Relaxed structures from a DFT study of an ordered monolayer of the carboxylic acid C9H18O2 (R-COOH → RCOO* + ½ H2, R = octyl) on bare Ru(0001)

They can include metastable forms, forms that only their symmetry keeps from distorting, and reference structures, such as a clean host or a free molecule. Many lattices were held, and may come from another functional. Learned potentials proposed many of the starting structures, and made any amorphous part.

A slab (9 C, 17 H, 2 O and 12 Ru atoms), relaxed in rev-vdW-DF2 with the first 6 atoms held:
40
Lattice="-4.0455 -2.3357 0 0 -4.6713 0 0 0 36" pbc="T T F"
Ru -2.697 -3.114 1
Ru 0 -3.114 1
Ru -1.349 -0.779 1
Ru -1.349 -3.893 3.126
Ru -2.697 -1.557 3.126
Ru 0 -1.557 3.126
Ru -4.043 -5.45 5.275
Ru -2.695 -3.118 5.274
Ru -1.345 -0.78 5.279
Ru -2.688 -6.223 7.348
Ru -4.045 -3.894 7.3
Ru -1.349 -3.902 7.352
O -2.527 -6.085 9.431
O -1.385 -4.124 9.449
C -1.862 -5.163 10.017
C -1.55 -5.395 11.476
H -0.636 -1.351 11.472
H -0.549 -3.524 11.842
H -2.346 -1.357 11.9
C -1.307 -4.158 12.331
H -2.231 -3.553 12.382
C -0.858 -4.552 13.737
H -3.974 -2.815 13.661
H -1.61 -5.23 14.185
H -3.904 -5.038 14.261
C -0.618 -3.384 14.69
H -1.545 -2.787 14.783
H -3.289 -2.115 15.971
C -0.172 -3.855 16.073
H -0.93 -4.555 16.475
H -3.212 -4.379 16.715
C -3.985 -5.077 17.091
H -0.864 -2.14 17.197
H -2.633 -1.527 18.341
C -3.568 -5.619 18.458
H -0.281 -4.01 18.802
H -2.62 -3.802 19.208
C -3.371 -4.544 19.524
H -0.264 -1.665 19.722
H -3.031 -4.981 20.476

A slab (9 C, 17 H, 2 O and 12 Ru atoms), relaxed in rev-vdW-DF2 with the first 6 atoms held:
40
Lattice="-4.0455 -2.3357 0 0 -4.6713 0 0 0 36" pbc="T T F"
Ru -2.697 -3.114 1
Ru 0 -3.114 1
Ru -1.349 -0.779 1
Ru -1.349 -3.893 3.126
Ru -2.697 -1.557 3.126
Ru 0 -1.557 3.126
Ru -4.041 -5.453 5.273
Ru -2.694 -3.116 5.278
Ru -1.348 -0.781 5.273
Ru -4.036 -3.895 7.343
Ru -2.695 -1.561 7.298
Ru -1.356 -3.892 7.351
O -3.842 -3.833 9.426
O -1.572 -3.821 9.45
C -2.713 -3.762 10.023
C -2.762 -3.591 11.521
H -3.641 -2.965 11.741
H -3.7 -5.511 11.813
H -1.859 -3.052 11.849
H -1.965 -5.497 12.184
C -2.898 -4.913 12.283
C -3.228 -4.649 13.751
H -0.114 -1.716 13.796
H -0.119 -4.216 14.185
H -2.443 -4.006 14.193
C -3.408 -5.881 14.633
H -2.466 -1.789 14.668
C -3.836 -5.494 16.047
H -0.733 -2.579 15.987
H -3.087 -4.796 16.47
H -0.751 -5.015 16.624
C -4.033 -6.653 17.02
H -3.097 -2.569 17.093
H -1.353 -3.279 18.327
C -0.404 -3.841 18.411
H -3.705 -5.448 18.779
H -1.321 -1.026 19.097
C -0.568 -4.965 19.43
H -3.665 -3.173 19.577
H -0.885 -4.58 20.412

A slab (9 C, 17 H, 2 O and 12 Ru atoms), relaxed in rev-vdW-DF2 with the first 6 atoms held:
40
Lattice="-4.0455 -2.3357 0 0 -4.6713 0 0 0 36" pbc="T T F"
Ru -2.697 -3.114 1
Ru 0 -3.114 1
Ru -1.349 -0.779 1
Ru -1.349 -3.893 3.126
Ru -2.697 -1.557 3.126
Ru 0 -1.557 3.126
Ru -4.044 -5.45 5.273
Ru -2.693 -3.115 5.278
Ru -1.344 -0.781 5.273
Ru -4.043 -3.894 7.297
Ru -2.694 -1.565 7.342
Ru -1.354 -3.89 7.351
O -2.693 -1.793 9.423
O -1.56 -3.759 9.451
C -2.273 -2.854 10.001
H -3.64 -3.764 11.282
C -2.77 -3.085 11.408
H -3.164 -2.131 11.788
H -1.296 -4.568 11.926
C -1.784 -3.702 12.396
H -0.988 -2.964 12.611
H -2.811 -5.168 13.634
C -2.473 -4.117 13.708
H -3.394 -3.518 13.846
H -0.644 -4.481 14.821
C -1.603 -3.944 14.953
H -1.337 -2.873 15.056
H -2.468 -5.517 16.165
C -2.285 -4.426 16.233
H -3.287 -3.959 16.31
H -0.483 -4.568 17.434
C -1.493 -4.116 17.504
H -1.327 -3.022 17.571
H -2.328 -5.698 18.721
C -2.182 -4.602 18.78
H -3.198 -4.168 18.828
H -0.403 -4.699 20.043
C -1.411 -4.25 20.052
H -1.284 -3.159 20.148
H -1.93 -4.609 20.954

A slab (18 C, 34 H, 4 O and 28 Ru atoms), relaxed in rev-vdW-DF2 with the first 14 atoms held:
84
Lattice="-9.4395 2.3357 0 0 -4.6713 0 0 0 36" pbc="T T F"
Ru -5.394 -3.114 1
Ru -2.697 -3.114 1
Ru 0 -3.114 1
Ru -6.742 -0.779 1
Ru -4.045 -0.779 1
Ru -1.349 -0.779 1
Ru -8.091 1.557 1
Ru -1.349 -3.893 3.126
Ru -8.091 -1.557 3.126
Ru -5.394 -1.557 3.126
Ru -2.697 -1.557 3.126
Ru 0 -1.557 3.126
Ru -6.742 0.779 3.126
Ru -4.045 0.779 3.126
Ru -5.394 -3.113 5.269
Ru -2.695 -3.123 5.254
Ru -9.435 -0.776 5.268
Ru -6.739 -0.781 5.285
Ru -4.046 -0.781 5.267
Ru -1.342 -0.782 5.266
Ru -8.092 1.554 5.286
Ru -1.398 -3.904 7.296
Ru -2.695 -1.561 7.31
Ru -6.711 0.791 7.349
Ru -3.993 0.768 7.299
Ru -5.367 -1.57 7.35
Ru -0.025 -1.574 7.355
Ru -8.118 -1.547 7.351
O -0.139 -1.872 9.434
O -5.28 -1.833 9.432
O -8.375 -1.46 9.422
O -6.482 0.913 9.413
C -5.724 -2.897 9.981
C -9.171 -0.625 9.971
H -1.271 -3.943 10.935
H -4.747 0.424 11.212
C -0.387 -3.36 11.272
H -3.512 -1.956 11.29
C -5.234 -3.264 11.359
H -8.509 1.986 11.671
H -0.775 -2.452 11.76
C -4.261 -2.297 12.029
H -6.111 1.205 11.997
C -8.988 -1.864 12.232
H -7.159 -0.71 12.277
H -4.8 -1.395 12.368
H -2.979 -3.83 12.84
C -7.947 -1.033 12.984
H -0.231 0.004 12.966
C -3.564 -2.966 13.213
H -1.911 -1.569 13.345
H -8.43 -0.106 13.353
H -6.773 -2.657 13.826
H -4.325 -3.394 13.894
C -2.647 -2.048 14.02
C -7.325 -1.764 14.173
H -5.583 -0.496 14.365
H -3.239 -1.221 14.455
H -1.335 -3.632 14.683
H -8.137 -2.148 14.821
C -6.396 -0.883 15.009
C -1.915 -2.801 15.13
H -0.214 -1.477 15.325
H -6.956 0.006 15.358
H -2.663 -3.281 15.791
H -5.229 -2.495 15.859
C -0.982 -1.938 15.978
C -5.786 -1.605 16.21
H -1.55 -1.098 16.421
H -4.07 -0.306 16.388
H -9.173 -1.238 16.638
H -6.598 -1.99 16.858
C -4.856 -0.724 17.045
C -0.29 -2.731 17.088
H -7.991 0.902 17.313
H -5.424 0.144 17.429
H -1.06 -3.189 17.737
H -3.615 -2.329 17.848
C -8.782 0.451 17.937
C -4.206 -1.47 18.209
H -9.32 1.274 18.435
H -8.288 -0.15 18.717
H -3.532 -0.817 18.785
H -4.969 -1.861 18.903

A slab (18 C, 34 H, 4 O and 28 Ru atoms), relaxed in rev-vdW-DF2 with the first 14 atoms held:
84
Lattice="-5.394 -4.6713 0 1.3485 -7.007 0 0 0 36" pbc="T T F"
Ru -4.045 -10.121 1
Ru -2.697 -7.786 1
Ru 0 -7.786 1
Ru -4.045 -5.45 1
Ru -1.348 -5.45 1
Ru -2.697 -3.114 1
Ru 0 -3.114 1
Ru -4.045 -8.564 3.126
Ru -1.348 -8.564 3.126
Ru -2.697 -6.228 3.126
Ru 0 -6.228 3.126
Ru -4.045 -3.893 3.126
Ru -1.348 -3.893 3.126
Ru 0 -1.557 3.126
Ru -4.049 -10.117 5.273
Ru -2.693 -7.788 5.296
Ru -0.001 -7.791 5.281
Ru -4.045 -5.46 5.278
Ru -1.354 -5.452 5.266
Ru -2.69 -3.108 5.264
Ru 0.003 -3.114 5.261
Ru -4.046 -8.566 7.349
Ru 0.034 -6.259 7.308
Ru -4.086 -3.923 7.298
Ru -1.347 -3.894 7.332
Ru -0.001 -1.531 7.319
Ru -1.358 -8.58 7.375
Ru -2.691 -6.199 7.361
O -3.9 -8.598 9.427
O -1.297 -4.069 9.387
O -1.638 -8.726 9.462
O -2.458 -6.014 9.453
C -2.778 -8.656 10.036
C -1.703 -5.123 9.98
H 0.783 -6.097 10.826
H -0.444 -7.36 10.897
C -0.094 -6.446 11.402
C -1.193 -5.367 11.37
C -2.82 -8.668 11.551
H -0.804 -4.418 11.771
H -3.543 -3.706 11.795
H -2.221 -2.546 11.755
H -3.865 -8.82 11.863
H -2.533 -7.658 11.892
H -2.034 -5.69 12.006
C -1.886 -9.715 12.158
H -4.513 -5.321 12.567
H -0.454 -1.796 12.599
C 0.28 -6.737 12.854
C -0.076 -0.871 13.075
H 0.673 -5.815 13.325
H -0.648 -6.968 13.415
C -1.857 -9.709 13.689
H -1.254 -3.609 13.842
H -2.586 -4.757 13.872
H -1.548 -8.711 14.048
H -2.877 -9.864 14.084
C -2.268 -3.771 14.253
H -3.272 -6.7 14.445
H -4.605 -7.853 14.451
C 0.16 -1.107 14.566
C -4.258 -6.904 14.905
H -4.875 -4.84 15.028
H -0.812 -1.317 15.052
H -1.538 -5.925 15.78
H -0.209 -4.773 15.778
C -2.168 -3.856 15.776
C -1.207 -4.964 16.216
H -3.168 -4.039 16.211
H -1.834 -2.887 16.192
H -3.454 -9.17 16.389
H -2.117 -8.009 16.377
C -4.091 -7.086 16.415
C -3.12 -8.2 16.791
H -3.753 -6.131 16.856
H 0.314 -2.614 16.864
H -0.429 -7.209 17.736
H 0.911 -6.043 17.744
C -1.071 -5.12 17.731
H -3.018 -8.306 17.883
C -0.102 -6.235 18.134
H -2.066 -5.319 18.169
H -0.736 -4.162 18.17
H -0.027 -6.328 19.228

A slab (18 C, 34 H, 4 O and 28 Ru atoms), relaxed in rev-vdW-DF2 with the first 14 atoms held:
84
Lattice="-9.4395 2.3357 0 0 -4.6713 0 0 0 36" pbc="T T F"
Ru -5.394 -3.114 1
Ru -2.697 -3.114 1
Ru 0 -3.114 1
Ru -6.742 -0.779 1
Ru -4.045 -0.779 1
Ru -1.349 -0.779 1
Ru -8.091 1.557 1
Ru -1.349 -3.893 3.126
Ru -8.091 -1.557 3.126
Ru -5.394 -1.557 3.126
Ru -2.697 -1.557 3.126
Ru 0 -1.557 3.126
Ru -6.742 0.779 3.126
Ru -4.045 0.779 3.126
Ru -5.393 -3.114 5.263
Ru -2.693 -3.119 5.276
Ru -0.001 -3.116 5.279
Ru -6.735 -0.786 5.263
Ru -4.042 -0.786 5.275
Ru -1.345 -0.782 5.281
Ru -8.093 1.542 5.271
Ru -1.342 -3.903 7.307
Ru -8.074 -1.564 7.343
Ru -5.419 -1.571 7.3
Ru -6.709 0.774 7.296
Ru -2.708 -1.555 7.359
Ru -9.431 0.757 7.366
Ru -4.057 0.759 7.36
O -8.135 -1.399 9.413
O -2.873 -1.383 9.445
O -9.332 0.527 9.473
O -4.072 0.543 9.458
C -8.757 -0.468 10.03
C -3.526 -0.459 10.037
H -7.283 -2.091 11.505
C -8.861 -0.62 11.531
C -3.733 -0.592 11.53
H -4.679 -1.157 11.647
H -0.326 -3.577 11.694
H -2.411 -2.273 11.724
H -3.913 0.413 11.949
H -9.075 0.363 11.975
C -7.655 -1.302 12.182
H -1.675 -0.736 12.176
C -2.609 -1.326 12.255
H -6.836 -0.566 12.291
H -8.771 1.984 13.397
C -7.991 -1.914 13.54
H -6.264 1.449 13.547
C -2.931 -1.605 13.722
H -3.871 -2.187 13.781
H -1.614 -3.31 13.878
C -6.787 -2.537 14.244
H -8.446 -1.154 14.2
H -3.127 -0.653 14.257
C -1.821 -2.375 14.436
H -0.883 -1.786 14.399
H -6.06 -1.74 14.495
H -7.835 0.533 15.241
C -7.167 1.372 15.512
H -5.34 0.213 15.625
H -3.078 -3.315 15.921
C -2.145 -2.722 15.888
H -0.816 -4.424 16.01
H -7.765 -2.642 16.17
C -5.97 0.835 16.293
H -2.353 -1.791 16.452
C -1.03 -3.501 16.585
H -5.332 -2.989 16.611
H -0.096 -2.906 16.562
H -6.979 -0.849 17.19
C -6.371 0.014 17.519
H -4.491 -1.077 17.709
C -1.356 -3.875 18.031
H -2.277 0.186 18.046
H -7.031 0.624 18.163
H -9.428 1.439 18.176
C -5.176 -0.477 18.333
H -1.589 -2.957 18.602
C -0.225 0.033 18.72
H -4.599 0.37 18.738
H -8.744 -1.697 18.76
H -5.491 -1.105 19.181
H -0.49 -0.242 19.753

A slab (9 C, 17 H, 2 O and 16 Ru atoms), relaxed in rev-vdW-DF2 with the first 8 atoms held:
44
Lattice="-5.394 0 0 0 -4.6713 0 0 0 36" pbc="T T F"
Ru -2.697 -3.114 1
Ru 0 -3.114 1
Ru -4.045 -0.779 1
Ru -1.349 -0.779 1
Ru -4.045 -3.893 3.126
Ru -1.349 -3.893 3.126
Ru -2.697 -1.557 3.126
Ru 0 -1.557 3.126
Ru -5.392 -3.133 5.27
Ru -2.699 -3.118 5.266
Ru -4.047 -0.791 5.269
Ru -1.351 -0.791 5.265
Ru -1.38 -3.9 7.304
Ru -2.668 -1.576 7.305
Ru -4.039 -3.923 7.362
Ru -0.008 -1.567 7.36
O -5.283 -1.39 9.446
O -4.047 -4.157 9.457
C -4.605 -0.48 10.038
H -3.234 -2.459 11.095
H -2.237 -1.031 11.403
C -4.376 -0.662 11.515
C -3.145 -1.565 11.74
H -5.269 -1.145 11.945
H -4.237 -4.354 12
H -1.898 -3.804 12.802
H -0.889 -2.417 13.209
C -3.012 -1.989 13.203
C -1.834 -2.926 13.473
H -3.949 -2.49 13.515
H -2.926 -1.095 13.849
H -0.578 -0.494 14.566
C -1.769 -3.391 14.929
H -5.031 -3.741 15.013
C -0.572 -4.288 15.242
H -2.703 -3.928 15.18
H -1.746 -2.507 15.594
H -4.624 -1.806 16.314
C -0.532 -0.095 16.694
H -1.451 -0.669 16.912
H -3.772 -0.36 16.899
C -4.698 -0.949 17.005
H -0.555 -3.89 17.368
H -4.723 -1.347 18.031

A slab (9 C, 17 H, 2 O and 16 Ru atoms), relaxed in rev-vdW-DF2 with the first 8 atoms held:
44
Lattice="2.697 4.6713 0 -2.697 4.6713 0 0 0 36" pbc="T T F"
Ru 0 1.557 1
Ru -1.348 3.893 1
Ru 1.348 3.893 1
Ru 0 6.228 1
Ru 0 3.114 3.126
Ru -1.349 5.45 3.126
Ru 1.348 5.45 3.126
Ru 0 7.786 3.126
Ru 0.001 1.559 5.276
Ru -1.349 3.901 5.265
Ru 1.349 3.9 5.264
Ru -0.001 6.237 5.286
Ru 0 3.097 7.297
Ru 0 7.799 7.307
Ru -1.334 5.461 7.365
Ru 1.334 5.461 7.357
O 1.138 5.351 9.444
O -1.131 5.353 9.464
C 0.01 5.191 10.023
H 1.957 3.789 11.251
H -0.624 3.789 11.451
C 0.012 4.695 11.453
C 1.396 4.365 12.009
H -0.526 5.428 12.082
H 1.976 5.295 12.161
H 0.745 2.634 13.121
H 0.591 7.361 13.093
C 1.32 3.563 13.308
C -0.006 7.869 13.876
H -2.147 4.124 14.123
H 0.742 4.122 14.07
H -0.791 1.466 14.918
H -0.622 6.042 14.852
C -0.082 6.974 15.112
C 1.284 6.62 15.698
H -0.698 7.468 15.889
H -0.879 2.879 15.975
H 0.676 4.771 16.635
H -2.177 4.883 16.756
C 1.2 5.703 16.919
C -0.128 0.694 17.507
H 0.569 6.181 17.69
H 0.391 1.605 17.851
H 2.486 4.684 18.368

A slab (9 C, 17 H, 2 O and 16 Ru atoms), relaxed in rev-vdW-DF2 with the first 8 atoms held:
44
Lattice="-5.394 0 0 0 -4.6713 0 0 0 36" pbc="T T F"
Ru -2.697 -3.114 1
Ru 0 -3.114 1
Ru -4.045 -0.779 1
Ru -1.349 -0.779 1
Ru -4.045 -3.893 3.126
Ru -1.349 -3.893 3.126
Ru -2.697 -1.557 3.126
Ru 0 -1.557 3.126
Ru -5.393 -3.114 5.275
Ru -2.699 -3.111 5.27
Ru -4.04 -0.775 5.258
Ru -1.354 -0.776 5.255
Ru -5.393 -1.568 7.294
Ru -2.698 -1.565 7.313
Ru -4.056 -3.89 7.364
Ru -1.339 -3.889 7.352
O -1.144 -4.009 9.433
O -4.269 -4.066 9.458
C -0.021 -4.231 10.004
H -1.745 -1.41 11.011
H -4.655 -0.897 11.449
C -0.052 -0.127 11.406
H -2.165 -4.57 11.814
C -1.411 -0.706 11.798
H -5.129 -4.007 12.112
H -3.154 -2.589 12.773
H -0.651 -2.267 13.088
C -1.369 -1.427 13.143
C -2.734 -1.957 13.582
H -3.434 -1.108 13.701
H -0.974 -0.747 13.923
H -4.516 -3.868 14.577
H -2.01 -3.628 14.747
C -2.681 -2.759 14.882
C -4.049 -3.241 15.364
H -4.721 -2.371 15.494
H -2.215 -2.14 15.674
H -0.461 -0.461 16.399
H -3.326 -0.239 16.532
C -3.988 -4.035 16.669
C -5.362 -4.497 17.154
H -0.631 -3.637 17.343
H -3.509 -3.412 17.448
H -5.29 -0.408 18.086
